Relaxed structures from a DFT study of these cases:
- tricarbonyl(1,3-cyclohexadiene)ruthenium adsorbed on a full inhibitor layer of (dimethylamino)trimethylsilane (bound by SiMe3(NMe2) → SiC5H14N* + ½ H2; 1.9 per nm²) on bare Ru(0001)
- the reaction Ru(chd)(CO)3 → Ru(chd)(CO)2* + CO* (Ru(chd)(CO)3 = tricarbonyl(1,3-cyclohexadiene)ruthenium) at a full inhibitor layer of (dimethylamino)trimethylsilane (bound by SiMe3(NMe2) → SiC5H14N* + ½ H2; 1.9 per nm²) on bare Ru(0001)
- the reaction Ru(chd)(CO)3 → Ru(chd)(CO)3* (between the inhibitors; Ru(chd)(CO)3 = tricarbonyl(1,3-cyclohexadiene)ruthenium) at a full inhibitor layer of (dimethylamino)trimethylsilane (bound by SiMe3(NMe2) → SiC5H14N* + ½ H2; 1.9 per nm²) on bare Ru(0001)
- the reaction Ru(chd)(CO)3 → C9H7O3Ru* + H* (by C-H scission; Ru(chd)(CO)3 = tricarbonyl(1,3-cyclohexadiene)ruthenium) at a full inhibitor layer of (dimethylamino)trimethylsilane (bound by SiMe3(NMe2) → SiC5H14N* + ½ H2; 1.9 per nm²) on bare Ru(0001)
- tricarbonyl(1,3-cyclohexadiene)ruthenium adsorbed on a full inhibitor layer of (dimethylamino)trimethylsilane (bound by SiMe3(NMe2) → SiC5H14N* + ½ H2; 1.9 per nm²), less one molecule per cell, on bare Ru(0001)
- the reaction Ru(chd)(CO)3 → Ru(chd)(CO)2* + CO* (Ru(chd)(CO)3 = tricarbonyl(1,3-cyclohexadiene)ruthenium) at a full inhibitor layer of (dimethylamino)trimethylsilane (bound by SiMe3(NMe2) → SiC5H14N* + ½ H2; 1.9 per nm²), less one molecule per cell, on bare Ru(0001)

They can include metastable forms and reference structures, such as a clean host or a free molecule. Learned potentials proposed many of the starting structures, and made any amorphous part.

A slab (C24H50N3O3Ru101Si3), relaxed in r2SCAN+rVV10 with the first 50 atoms held:
184
Lattice="13.485 0 0 -6.7425 11.6784 0 0 0 30" pbc="T T F"
Ru 0 1.557 6
Ru 2.697 1.557 6
Ru 5.394 1.557 6
Ru 8.091 1.557 6
Ru 10.788 1.557 6
Ru -1.349 3.893 6
Ru 1.348 3.893 6
Ru 4.045 3.893 6
Ru 6.742 3.893 6
Ru 9.439 3.893 6
Ru -2.697 6.229 6
Ru 0 6.229 6
Ru 2.697 6.229 6
Ru 5.394 6.229 6
Ru 8.091 6.229 6
Ru -4.046 8.564 6
Ru -1.349 8.564 6
Ru 1.348 8.564 6
Ru 4.045 8.564 6
Ru 6.742 8.564 6
Ru -5.394 10.9 6
Ru -2.697 10.9 6
Ru 0 10.9 6
Ru 2.697 10.9 6
Ru 5.394 10.9 6
Ru 1.348 0.779 8.126
Ru 4.045 0.779 8.126
Ru 6.742 0.779 8.126
Ru 9.439 0.779 8.126
Ru 12.136 0.779 8.126
Ru 0 3.114 8.126
Ru 2.697 3.114 8.126
Ru 5.394 3.114 8.126
Ru 8.091 3.114 8.126
Ru 10.788 3.114 8.126
Ru -1.349 5.45 8.126
Ru 1.348 5.45 8.126
Ru 4.045 5.45 8.126
Ru 6.742 5.45 8.126
Ru 9.439 5.45 8.126
Ru -2.697 7.786 8.126
Ru 0 7.786 8.126
Ru 2.697 7.786 8.126
Ru 5.394 7.786 8.126
Ru 8.091 7.786 8.126
Ru -4.046 10.121 8.126
Ru -1.349 10.121 8.126
Ru 1.348 10.121 8.126
Ru 4.045 10.121 8.126
Ru 6.742 10.121 8.126
Ru 8.089 1.561 10.25
Ru 10.786 1.553 10.25
Ru 4.051 3.901 10.246
Ru 9.443 3.893 10.249
Ru 0.003 6.221 10.247
Ru 4.037 8.566 10.245
Ru 0.006 1.566 10.253
Ru 2.692 1.561 10.253
Ru 5.395 1.56 10.255
Ru -1.337 3.892 10.252
Ru 1.342 3.889 10.258
Ru 6.739 3.901 10.251
Ru -2.695 6.226 10.255
Ru 2.696 6.228 10.254
Ru 5.401 6.223 10.258
Ru 8.079 6.23 10.254
Ru -4.058 8.557 10.258
Ru -1.344 8.565 10.254
Ru 1.347 8.573 10.258
Ru 6.742 8.56 10.254
Ru -5.394 10.913 10.258
Ru -2.685 10.893 10.257
Ru 0.006 10.89 10.254
Ru 2.691 10.891 10.252
Ru 5.391 10.9 10.255
Ru 12.111 0.75 12.275
Ru 4.056 0.797 12.285
Ru 6.729 0.815 12.277
Ru 9.463 0.794 12.286
Ru 2.729 3.129 12.309
Ru 5.393 3.087 12.286
Ru 8.098 3.085 12.286
Ru 10.763 3.124 12.285
Ru 9.478 5.44 12.275
Ru -1.371 5.464 12.286
Ru 1.376 5.469 12.285
Ru 4.013 5.463 12.285
Ru -2.684 7.768 12.287
Ru 0.004 7.753 12.31
Ru 2.706 7.753 12.282
Ru 5.368 7.799 12.308
Ru -4.045 10.121 12.284
Ru 4.072 10.129 12.286
Ru 6.723 10.119 12.287
Ru 1.339 0.755 12.354
Ru -0.022 3.114 12.387
Ru 6.756 5.428 12.387
Ru 8.118 7.786 12.355
Ru -1.363 10.14 12.354
Ru 1.362 10.142 12.388
H 0.452 7.363 14.437
C 1.246 0.43 14.485
H 2.822 3.711 14.456
H 4.82 7.615 14.455
C 8.45 7.856 14.487
C -1.589 10.37 14.487
H 9.232 0.462 14.585
H 11.168 3.096 14.578
H 7.906 3.441 14.579
N -0.195 3.085 14.662
N 6.861 5.287 14.661
N 1.43 10.302 14.661
H 7.471 0.627 14.807
H 11.895 1.484 14.802
H 5.532 3.651 14.759
H 8.943 4.873 14.808
H -0.954 5.051 14.76
H -4.051 7.449 14.76
H -5.059 8.901 14.837
H -2.477 9.817 14.836
H 3.513 9.985 14.757
H -1.739 11.422 14.766
H -6.335 11.453 14.761
H -4.575 11.613 14.832
H 0.813 4.941 14.868
H 4.749 5.239 14.861
H 2.541 8.506 14.862
C 8.346 0.027 15.081
C 11.983 2.541 15.077
C 7.981 4.424 15.079
C -0.122 4.466 15.176
C 5.625 4.665 15.173
C 2.592 9.552 15.172
H 3.571 2.369 15.337
C 2.71 3.038 15.329
C -0.053 7.8 15.323
C 5.457 7.832 15.335
Si 1.132 2.047 15.357
Si 7.101 6.955 15.356
H -1.062 7.386 15.359
H 5.611 8.912 15.366
Si -0.129 9.661 15.354
H 8.509 0.097 16.165
H 11.837 2.648 16.16
H 2.775 3.693 16.206
H 7.957 4.243 16.162
H 0.507 7.418 16.184
H 4.852 7.545 16.203
H -0.203 4.492 16.273
H 5.64 4.585 16.27
H 2.655 9.607 16.269
O 4.144 0.69 17.171
C 0.672 1.87 17.183
C 7.481 6.647 17.182
O -2.781 7.637 17.241
C -0.057 10.137 17.182
O 6.779 10.264 17.216
H -0.194 1.227 17.343
H 8.466 6.207 17.346
H -0.204 11.206 17.349
H 0.469 2.839 17.647
H 0.891 9.847 17.644
H 1.509 1.427 17.727
H 6.735 5.999 17.651
H 7.46 7.598 17.716
C -3.258 8.579 17.684
H -0.848 9.613 17.722
C -5.669 10.22 17.7
C -3.155 11.497 17.667
Ru -3.996 10.068 18.619
H 7.727 8.344 20.133
H -1.548 10.584 20.055
C -2.484 10.067 20.242
H -3.658 7.032 20.276
H -1.618 8.114 20.26
C -4.802 8.836 20.285
C -4.849 10.225 20.634
C -3.6 10.89 20.612
H 3.212 0.284 20.751
C -2.352 8.681 20.837
H -5.774 10.769 20.784
C -3.707 7.957 20.853
H -3.976 7.667 21.876
H -1.947 8.763 21.853

A slab (C24H50N3O3Ru101Si3), relaxed in r2SCAN+rVV10 with the first 50 atoms held:
184
Lattice="13.485 0 0 -6.7425 11.6784 0 0 0 30" pbc="T T F"
Ru 0 1.557 6
Ru 2.697 1.557 6
Ru 5.394 1.557 6
Ru 8.091 1.557 6
Ru 10.788 1.557 6
Ru -1.349 3.893 6
Ru 1.348 3.893 6
Ru 4.045 3.893 6
Ru 6.742 3.893 6
Ru 9.439 3.893 6
Ru -2.697 6.229 6
Ru 0 6.229 6
Ru 2.697 6.229 6
Ru 5.394 6.229 6
Ru 8.091 6.229 6
Ru -4.046 8.564 6
Ru -1.349 8.564 6
Ru 1.348 8.564 6
Ru 4.045 8.564 6
Ru 6.742 8.564 6
Ru -5.394 10.9 6
Ru -2.697 10.9 6
Ru 0 10.9 6
Ru 2.697 10.9 6
Ru 5.394 10.9 6
Ru 1.348 0.779 8.126
Ru 4.045 0.779 8.126
Ru 6.742 0.779 8.126
Ru 9.439 0.779 8.126
Ru 12.136 0.779 8.126
Ru 0 3.114 8.126
Ru 2.697 3.114 8.126
Ru 5.394 3.114 8.126
Ru 8.091 3.114 8.126
Ru 10.788 3.114 8.126
Ru -1.349 5.45 8.126
Ru 1.348 5.45 8.126
Ru 4.045 5.45 8.126
Ru 6.742 5.45 8.126
Ru 9.439 5.45 8.126
Ru -2.697 7.786 8.126
Ru 0 7.786 8.126
Ru 2.697 7.786 8.126
Ru 5.394 7.786 8.126
Ru 8.091 7.786 8.126
Ru -4.046 10.121 8.126
Ru -1.349 10.121 8.126
Ru 1.348 10.121 8.126
Ru 4.045 10.121 8.126
Ru 6.742 10.121 8.126
Ru 2.697 1.564 10.238
Ru 5.399 1.566 10.248
Ru 4.046 3.892 10.25
Ru -2.69 6.222 10.245
Ru 0 6.228 10.248
Ru -1.341 8.56 10.237
Ru 4.044 8.565 10.247
Ru 6.734 8.562 10.238
Ru 5.386 10.897 10.246
Ru 0.01 1.569 10.254
Ru 8.092 1.557 10.258
Ru 10.785 1.558 10.257
Ru -1.34 3.891 10.251
Ru 1.347 3.885 10.261
Ru 6.74 3.901 10.254
Ru 9.439 3.889 10.254
Ru 2.698 6.226 10.258
Ru 5.403 6.23 10.261
Ru 8.076 6.23 10.252
Ru -4.06 8.569 10.253
Ru 1.342 8.569 10.26
Ru -5.383 10.912 10.254
Ru -2.693 10.884 10.254
Ru 0.006 10.885 10.256
Ru 2.691 10.894 10.251
Ru 1.31 0.762 12.343
Ru 4.026 0.773 12.292
Ru 6.719 0.787 12.309
Ru 9.449 0.803 12.294
Ru 12.139 0.75 12.302
Ru 2.721 3.119 12.296
Ru 5.36 3.119 12.286
Ru 8.106 3.091 12.295
Ru 10.76 3.111 12.291
Ru 4.025 5.443 12.295
Ru -1.323 5.475 12.281
Ru 1.361 5.472 12.293
Ru 9.465 5.461 12.298
Ru -2.697 7.803 12.295
Ru -0.004 7.762 12.294
Ru 2.715 7.762 12.291
Ru 5.375 7.803 12.293
Ru 8.13 7.761 12.337
Ru -4.045 10.124 12.3
Ru 4.062 10.089 12.282
Ru 6.761 10.105 12.293
Ru -1.344 10.163 12.343
Ru -0.011 3.162 12.406
Ru 6.71 5.426 12.411
Ru 1.399 10.098 12.407
C 0.106 0.32 14.083
C 9.152 6.948 14.06
C -1.113 11.403 14.101
H 12.448 0.498 14.18
H 6.362 0.613 14.206
H 9.54 5.861 14.175
H -3.501 7.535 14.501
H 6.956 10.991 14.533
H 4.703 0.132 14.551
N -0.115 3.194 14.737
N 6.751 5.376 14.747
N 1.472 10.136 14.726
H 8.549 0.558 14.849
H 2.97 2.425 14.837
H 11.369 2.467 14.821
H 6.736 3.268 14.805
H 8.356 3.98 14.849
H -1.951 4.23 14.753
H -0.744 7.803 14.797
H 5.92 8.462 14.847
H 3.268 11.24 14.777
H 1.634 4.385 14.947
H 0.11 5.279 14.945
H 1.648 8.027 14.918
H 3.177 8.915 14.941
H 4.815 4.574 14.967
H 4.868 6.34 14.955
C -1.521 3.315 15.178
C 7.329 4.096 15.211
C 2.256 11.3 15.195
Si 0.63 1.638 15.293
C 0.6 4.364 15.295
C 5.383 5.446 15.309
Si 7.751 6.794 15.286
C 2.136 8.934 15.279
Si -0.253 10.236 15.279
C -0.915 8.522 15.606
C 2.436 1.942 15.663
C 6.63 8.239 15.651
H -1.997 8.591 15.743
H 2.939 0.99 15.844
H 7.243 9.133 15.786
O -3.961 10.197 15.981
H -1.591 3.37 16.273
H 7.322 4.032 16.308
H 2.327 11.315 16.291
H 0.577 4.352 16.396
H 5.408 5.443 16.41
H 2.123 8.949 16.38
H -0.482 8.129 16.532
H 2.544 2.566 16.557
H 6.079 8.062 16.58
H 12.251 0.951 16.818
H 9.266 5.538 16.848
C -0.175 1.19 16.942
C 8.546 6.355 16.938
H 6.725 0.42 16.968
C -0.241 11.029 16.989
C -4.045 10.252 17.125
H 0.312 0.295 17.344
H 9.097 7.232 17.296
H -1.235 10.9 17.426
H -0.095 1.98 17.695
H 7.82 6.094 17.713
H 0.466 10.542 17.667
H 4.473 0.792 18.501
H 2.059 1.412 18.528
Ru -4.126 10.299 19.033
C 7.856 9.116 19.11
O 6.949 8.426 19.235
C 3.875 0.441 19.336
C 2.491 0.8 19.309
C -2.713 9.056 19.353
O -1.838 8.355 19.587
C 1.683 0.167 20.281
H 0.606 0.283 20.278
H -1.212 11.465 20.515
C 4.602 0.344 20.658
H 4.896 1.351 20.978
C -4.36 10.942 21.148
C -3.021 11.353 21.725
H -4.976 10.326 21.796
H -2.524 10.473 22.138
H 3.553 0.357 22.567

A slab (C15H42N3Ru100Si3), relaxed in r2SCAN+rVV10 with the first 50 atoms held:
163
Lattice="13.485 0 0 -6.7425 11.6784 0 0 0 25" pbc="T T F"
Ru 0 1.557 6
Ru 2.697 1.557 6
Ru 5.394 1.557 6
Ru 8.091 1.557 6
Ru 10.788 1.557 6
Ru -1.349 3.893 6
Ru 1.348 3.893 6
Ru 4.045 3.893 6
Ru 6.742 3.893 6
Ru 9.439 3.893 6
Ru -2.697 6.229 6
Ru 0 6.229 6
Ru 2.697 6.229 6
Ru 5.394 6.229 6
Ru 8.091 6.229 6
Ru -4.046 8.564 6
Ru -1.349 8.564 6
Ru 1.348 8.564 6
Ru 4.045 8.564 6
Ru 6.742 8.564 6
Ru -5.394 10.9 6
Ru -2.697 10.9 6
Ru 0 10.9 6
Ru 2.697 10.9 6
Ru 5.394 10.9 6
Ru 1.348 0.779 8.126
Ru 4.045 0.779 8.126
Ru 6.742 0.779 8.126
Ru 9.439 0.779 8.126
Ru 12.136 0.779 8.126
Ru 0 3.114 8.126
Ru 2.697 3.114 8.126
Ru 5.394 3.114 8.126
Ru 8.091 3.114 8.126
Ru 10.788 3.114 8.126
Ru -1.349 5.45 8.126
Ru 1.348 5.45 8.126
Ru 4.045 5.45 8.126
Ru 6.742 5.45 8.126
Ru 9.439 5.45 8.126
Ru -2.697 7.786 8.126
Ru 0 7.786 8.126
Ru 2.697 7.786 8.126
Ru 5.394 7.786 8.126
Ru 8.091 7.786 8.126
Ru -4.046 10.121 8.126
Ru -1.349 10.121 8.126
Ru 1.348 10.121 8.126
Ru 4.045 10.121 8.126
Ru 6.742 10.121 8.126
Ru 2.694 1.566 10.239
Ru 5.398 1.57 10.245
Ru 8.096 1.559 10.249
Ru 4.047 3.892 10.249
Ru 9.44 3.888 10.249
Ru -2.687 6.22 10.245
Ru -1.339 8.561 10.24
Ru 4.044 8.567 10.249
Ru 6.735 8.558 10.24
Ru 5.384 10.895 10.245
Ru 0.008 1.567 10.251
Ru 10.783 1.56 10.251
Ru -1.338 3.887 10.255
Ru 1.348 3.886 10.261
Ru 6.742 3.903 10.256
Ru -0.001 6.228 10.25
Ru 2.697 6.227 10.256
Ru 5.402 6.232 10.261
Ru 8.079 6.23 10.251
Ru -4.058 8.57 10.253
Ru 1.342 8.569 10.261
Ru -5.382 10.908 10.252
Ru -2.696 10.885 10.253
Ru 0.006 10.887 10.251
Ru 2.688 10.895 10.255
Ru 12.127 0.749 12.296
Ru 1.306 0.757 12.339
Ru 4.038 0.772 12.298
Ru 6.724 0.801 12.296
Ru 9.447 0.806 12.294
Ru 2.721 3.119 12.294
Ru 5.362 3.132 12.287
Ru 8.113 3.092 12.293
Ru 10.76 3.107 12.293
Ru 4.027 5.442 12.294
Ru -1.315 5.465 12.288
Ru 1.355 5.472 12.294
Ru 9.471 5.454 12.296
Ru -2.695 7.797 12.3
Ru -0.005 7.761 12.294
Ru 2.716 7.768 12.292
Ru 5.373 7.805 12.293
Ru 8.137 7.758 12.339
Ru -4.045 10.12 12.3
Ru 4.047 10.088 12.287
Ru 6.757 10.112 12.301
Ru -1.347 10.171 12.34
Ru 0.011 3.147 12.411
Ru 6.708 5.444 12.41
Ru 1.377 10.092 12.411
C 0.035 0.232 14.032
C 9.222 6.915 14.034
C -1.159 11.533 14.031
H 12.382 0.464 14.15
H 6.353 0.725 14.151
H 9.591 5.814 14.152
H 4.665 0.31 14.462
H -3.409 7.482 14.466
H 6.842 10.887 14.462
N 0.042 3.111 14.752
H 6.465 3.39 14.839
H -1.633 4.388 14.845
N 6.727 5.48 14.751
N 1.332 10.085 14.752
H 3.277 10.89 14.848
H 8.733 0.427 14.883
H 11.45 2.664 14.887
H 8.158 3.909 14.877
H 1.952 4.025 14.94
H 4.701 4.923 14.935
H 0.582 5.142 14.936
H 4.976 6.669 14.945
H 1.164 7.975 14.941
H 2.818 8.6 14.939
H 3.057 1.946 14.987
H -1.183 8.063 14.984
H 6.224 8.671 14.983
C -1.321 3.415 15.243
C 7.151 4.147 15.236
C 2.279 11.112 15.242
Si 0.609 1.469 15.299
C 0.93 4.165 15.293
C 5.37 5.714 15.294
Si 7.863 6.792 15.3
C 1.797 8.789 15.294
Si -0.373 10.419 15.299
C 2.421 1.474 15.74
C 6.947 8.356 15.739
C -1.273 8.846 15.741
H 2.734 0.427 15.821
H -2.337 9.096 15.826
H 7.695 9.153 15.827
H -1.35 3.455 16.34
H 7.135 4.099 16.333
H 2.325 11.12 16.339
H 0.915 4.166 16.394
H 5.378 5.696 16.395
H 1.804 8.804 16.395
H 2.585 1.953 16.71
H 6.446 8.255 16.707
H -0.937 8.462 16.708
H 6.906 0.704 16.776
H 12.129 0.945 16.781
H 9.299 5.355 16.783
C -0.278 1.064 16.91
C 8.656 6.229 16.912
C -0.28 11.393 16.907
H 0.113 0.111 17.28
H 9.284 7.044 17.284
H -1.301 11.539 17.274
H -0.108 1.81 17.691
H 7.924 6.001 17.691
H 0.276 10.871 17.691

A slab (C24H50N3O3Ru101Si3), relaxed in r2SCAN+rVV10 with the first 50 atoms held:
184
Lattice="13.485 0 0 -6.7425 11.6784 0 0 0 30" pbc="T T F"
Ru 0 1.557 6
Ru 2.697 1.557 6
Ru 5.394 1.557 6
Ru 8.091 1.557 6
Ru 10.788 1.557 6
Ru -1.349 3.893 6
Ru 1.348 3.893 6
Ru 4.045 3.893 6
Ru 6.742 3.893 6
Ru 9.439 3.893 6
Ru -2.697 6.229 6
Ru 0 6.229 6
Ru 2.697 6.229 6
Ru 5.394 6.229 6
Ru 8.091 6.229 6
Ru -4.046 8.564 6
Ru -1.349 8.564 6
Ru 1.348 8.564 6
Ru 4.045 8.564 6
Ru 6.742 8.564 6
Ru -5.394 10.9 6
Ru -2.697 10.9 6
Ru 0 10.9 6
Ru 2.697 10.9 6
Ru 5.394 10.9 6
Ru 1.348 0.779 8.126
Ru 4.045 0.779 8.126
Ru 6.742 0.779 8.126
Ru 9.439 0.779 8.126
Ru 12.136 0.779 8.126
Ru 0 3.114 8.126
Ru 2.697 3.114 8.126
Ru 5.394 3.114 8.126
Ru 8.091 3.114 8.126
Ru 10.788 3.114 8.126
Ru -1.349 5.45 8.126
Ru 1.348 5.45 8.126
Ru 4.045 5.45 8.126
Ru 6.742 5.45 8.126
Ru 9.439 5.45 8.126
Ru -2.697 7.786 8.126
Ru 0 7.786 8.126
Ru 2.697 7.786 8.126
Ru 5.394 7.786 8.126
Ru 8.091 7.786 8.126
Ru -4.046 10.121 8.126
Ru -1.349 10.121 8.126
Ru 1.348 10.121 8.126
Ru 4.045 10.121 8.126
Ru 6.742 10.121 8.126
Ru 2.688 1.542 10.24
Ru 5.398 1.549 10.242
Ru 4.044 3.892 10.232
Ru 2.692 6.234 10.249
Ru 5.396 6.233 10.25
Ru -4.058 8.555 10.243
Ru 1.351 8.572 10.249
Ru 4.033 8.56 10.241
Ru 6.728 8.566 10.223
Ru -5.387 10.9 10.186
Ru -2.694 10.887 10.227
Ru 0.011 10.911 10.19
Ru 2.698 10.902 10.24
Ru 5.389 10.912 10.241
Ru 0.019 1.558 10.252
Ru 8.103 1.562 10.265
Ru 10.789 1.585 10.267
Ru -1.344 3.904 10.273
Ru 1.329 3.891 10.252
Ru 6.746 3.896 10.259
Ru 9.443 3.901 10.275
Ru -2.684 6.217 10.291
Ru -0.008 6.21 10.262
Ru 8.07 6.231 10.261
Ru -1.34 8.586 10.261
Ru 6.749 0.782 12.298
Ru 12.105 0.797 12.271
Ru 2.713 3.146 12.261
Ru 5.388 3.106 12.254
Ru 8.112 3.114 12.29
Ru 10.786 3.128 12.313
Ru 1.383 5.452 12.285
Ru 4.017 5.462 12.278
Ru 9.39 5.473 12.334
Ru 8.069 7.741 12.309
Ru -2.669 7.803 12.287
Ru 0.044 7.78 12.286
Ru 2.698 7.789 12.282
Ru 5.365 7.802 12.28
Ru 1.339 10.14 12.33
Ru 4.024 10.092 12.256
Ru 6.692 10.105 12.281
Ru 4.066 0.841 12.445
Ru 9.489 0.768 12.382
Ru 6.686 5.413 12.376
Ru -1.328 5.473 12.442
Ru -4.063 10.107 12.351
Ru -1.356 10.146 12.401
Ru 1.346 0.826 12.459
Ru 0.027 3.139 12.567
C -5.451 10.941 13.77
C -2.667 9.592 13.905
C 0.745 1.913 14.089
C 0.358 10.995 14.077
H 6.828 0.435 14.193
C 8.506 7.017 14.239
C 4.262 1.355 14.275
H 8.989 5.991 14.29
O -2.511 8.45 14.405
O 7.03 10.451 14.371
H 0.64 7 14.526
H -0.505 10.472 14.524
H 11.786 0.757 14.6
H 4.511 4.221 14.614
H 4.371 6.005 14.591
H 5.187 8.283 14.565
H 4.533 10.731 14.642
N 9.703 0.488 14.711
H 0.055 1.368 14.734
H 1.596 2.211 14.714
H 6.766 3.195 14.656
Si 0.03 4.123 14.739
N 6.345 5.263 14.675
N -0.998 5.656 14.702
H -4.238 7.682 14.676
Ru -3.573 11.229 14.71
H 10.145 2.541 14.812
H 2.171 5.538 14.869
H 2.928 8.792 14.859
C 11.066 0.05 15.037
C 4.919 5.15 15.009
O 4.725 2.134 15.059
H 8.135 4.237 15.098
H -0.878 7.724 15.109
H 8.469 2.12 15.174
C 7.06 4.092 15.21
H 10.697 4.679 15.241
C -0.248 6.842 15.155
C 9.5 1.812 15.318
H -2.829 6.448 15.348
Si 7.066 6.767 15.345
Si 1.737 10.966 15.314
H 2.423 3.894 15.428
C 1.707 4.719 15.425
C -2.219 5.568 15.515
C 5.714 8.033 15.501
C 2.455 9.293 15.707
H 6.113 8.973 15.88
H -5.241 9.289 15.926
H 1.624 8.665 16.043
H 11.243 0.042 16.125
H 4.751 5.141 16.097
H 11.926 2.698 16.17
H 0.096 6.711 16.191
H 4.964 7.662 16.205
C -0.618 3.231 16.296
H 6.824 3.93 16.27
C -4.416 9.886 16.291
H 5.319 0.298 16.426
H 9.733 1.808 16.391
H 1.055 0.01 16.495
H 1.579 5.048 16.462
H 3.171 9.36 16.531
H -1.309 9.47 16.542
C -4.695 11.256 16.547
C -2.304 11.356 16.539
H 0.134 2.511 16.624
H -1.973 5.521 16.583
C 3.208 0.375 16.723
H 3.16 1.453 16.817
H -3.206 8.175 16.755
H 7.403 0.875 16.975
C 1.184 11.596 17
H -0.742 3.951 17.109
C 7.615 6.433 17.115
C -3.375 9.185 17.127
C -2.075 9.99 17.125
H 8.481 5.77 17.175
H 0.519 10.861 17.457
H 7.892 7.379 17.588
H 8.789 0.025 17.666
H 6.811 5.997 17.717
H -3.761 9.083 18.15
H -1.669 10.093 18.141

A slab (C15H42N3Ru100Si3), relaxed in r2SCAN+rVV10 with the first 50 atoms held:
163
Lattice="13.485 0 0 -6.7425 11.6784 0 0 0 25" pbc="T T F"
Ru 0 1.557 6
Ru 2.697 1.557 6
Ru 5.394 1.557 6
Ru 8.091 1.557 6
Ru 10.788 1.557 6
Ru -1.349 3.893 6
Ru 1.348 3.893 6
Ru 4.045 3.893 6
Ru 6.742 3.893 6
Ru 9.439 3.893 6
Ru -2.697 6.229 6
Ru 0 6.229 6
Ru 2.697 6.229 6
Ru 5.394 6.229 6
Ru 8.091 6.229 6
Ru -4.046 8.564 6
Ru -1.349 8.564 6
Ru 1.348 8.564 6
Ru 4.045 8.564 6
Ru 6.742 8.564 6
Ru -5.394 10.9 6
Ru -2.697 10.9 6
Ru 0 10.9 6
Ru 2.697 10.9 6
Ru 5.394 10.9 6
Ru 1.348 0.779 8.126
Ru 4.045 0.779 8.126
Ru 6.742 0.779 8.126
Ru 9.439 0.779 8.126
Ru 12.136 0.779 8.126
Ru 0 3.114 8.126
Ru 2.697 3.114 8.126
Ru 5.394 3.114 8.126
Ru 8.091 3.114 8.126
Ru 10.788 3.114 8.126
Ru -1.349 5.45 8.126
Ru 1.348 5.45 8.126
Ru 4.045 5.45 8.126
Ru 6.742 5.45 8.126
Ru 9.439 5.45 8.126
Ru -2.697 7.786 8.126
Ru 0 7.786 8.126
Ru 2.697 7.786 8.126
Ru 5.394 7.786 8.126
Ru 8.091 7.786 8.126
Ru -4.046 10.121 8.126
Ru -1.349 10.121 8.126
Ru 1.348 10.121 8.126
Ru 4.045 10.121 8.126
Ru 6.742 10.121 8.126
Ru 2.688 1.545 10.234
Ru 0 1.562 10.244
Ru 5.395 1.57 10.242
Ru 1.337 3.898 10.248
Ru 4.062 3.902 10.239
Ru 8.076 6.231 10.248
Ru -4.051 8.568 10.248
Ru 4.042 8.568 10.244
Ru 6.726 8.572 10.207
Ru -5.392 10.886 10.196
Ru 0.009 10.898 10.214
Ru 2.697 10.904 10.248
Ru 5.4 10.908 10.247
Ru 8.101 1.559 10.272
Ru 10.792 1.574 10.271
Ru -1.344 3.896 10.265
Ru 6.75 3.901 10.265
Ru 9.445 3.891 10.264
Ru -2.681 6.23 10.271
Ru -0.004 6.205 10.27
Ru 2.697 6.23 10.253
Ru 5.402 6.237 10.256
Ru -1.35 8.566 10.266
Ru 1.35 8.57 10.25
Ru -2.696 10.895 10.256
Ru 1.357 0.795 12.344
Ru 4.058 0.767 12.282
Ru 6.726 0.79 12.318
Ru 12.135 0.771 12.299
Ru 2.737 3.09 12.307
Ru 5.404 3.096 12.281
Ru 8.106 3.112 12.298
Ru 10.792 3.118 12.316
Ru 1.39 5.488 12.308
Ru 4.038 5.461 12.277
Ru 9.42 5.469 12.302
Ru -2.722 7.843 12.297
Ru 0.031 7.77 12.291
Ru 2.706 7.793 12.286
Ru 5.384 7.826 12.274
Ru 8.101 7.793 12.298
Ru -1.337 10.128 12.334
Ru 1.347 10.123 12.33
Ru 4.074 10.104 12.273
Ru -4.05 10.165 12.288
Ru 6.772 10.15 12.27
Ru 9.49 0.765 12.398
Ru -1.367 5.47 12.446
Ru 6.695 5.456 12.406
Ru 0.061 3.139 12.554
C 1.434 2.181 13.816
C 0.214 10.924 13.997
H 2.438 2.788 14.068
C 8.986 7.067 14.064
H 6.674 0.362 14.18
H 9.301 5.971 14.174
H -0.676 10.38 14.41
H 0.308 7.164 14.508
H -3.653 7.654 14.476
N 9.543 0.479 14.743
Si -0.036 4.214 14.674
N 6.554 5.609 14.742
N -1.183 5.666 14.733
H 5.777 8.733 14.683
H 11.617 0.883 14.792
H 1.273 1.778 14.818
H 4.58 4.873 14.817
H 2.084 5.67 14.843
H 4.696 6.641 14.834
H 3.118 8.891 14.837
H 4.467 10.838 14.806
H 9.833 2.554 14.883
H 6.52 3.513 14.889
H -1.322 7.764 14.928
H 8.13 4.233 15.018
H 8.162 2.026 15.086
C -0.598 6.96 15.103
C 10.909 0.139 15.184
C 5.156 5.724 15.205
Si 1.609 10.87 15.243
C 9.196 1.784 15.329
C 7.085 4.355 15.305
H 10.569 4.603 15.318
Si 7.554 7.034 15.262
C 1.543 4.94 15.457
C 6.507 8.561 15.482
H 7.167 9.435 15.483
C 2.466 9.257 15.635
H 2.244 4.135 15.686
C -2.306 5.442 15.653
H -2.925 6.332 15.707
H 1.701 8.493 15.803
H 11.775 2.829 16.006
H -0.09 2.179 16.135
C -0.662 3.106 16.095
H -0.305 6.981 16.164
H 10.985 0.142 16.282
H 5.097 5.705 16.303
H 9.328 1.787 16.42
H 7 4.337 16.4
H 1.279 5.427 16.403
H 5.978 8.523 16.44
H 3.045 9.356 16.559
H -1.943 5.239 16.667
H 7.01 0.622 16.829
C 0.874 11.396 16.897
C 8.172 6.679 17.008
H -0.526 3.61 17.058
H 8.802 5.794 17.097
H 0.222 10.59 17.248
H 8.757 7.537 17.353
H 7.333 6.566 17.702
H 1.637 11.551 17.665
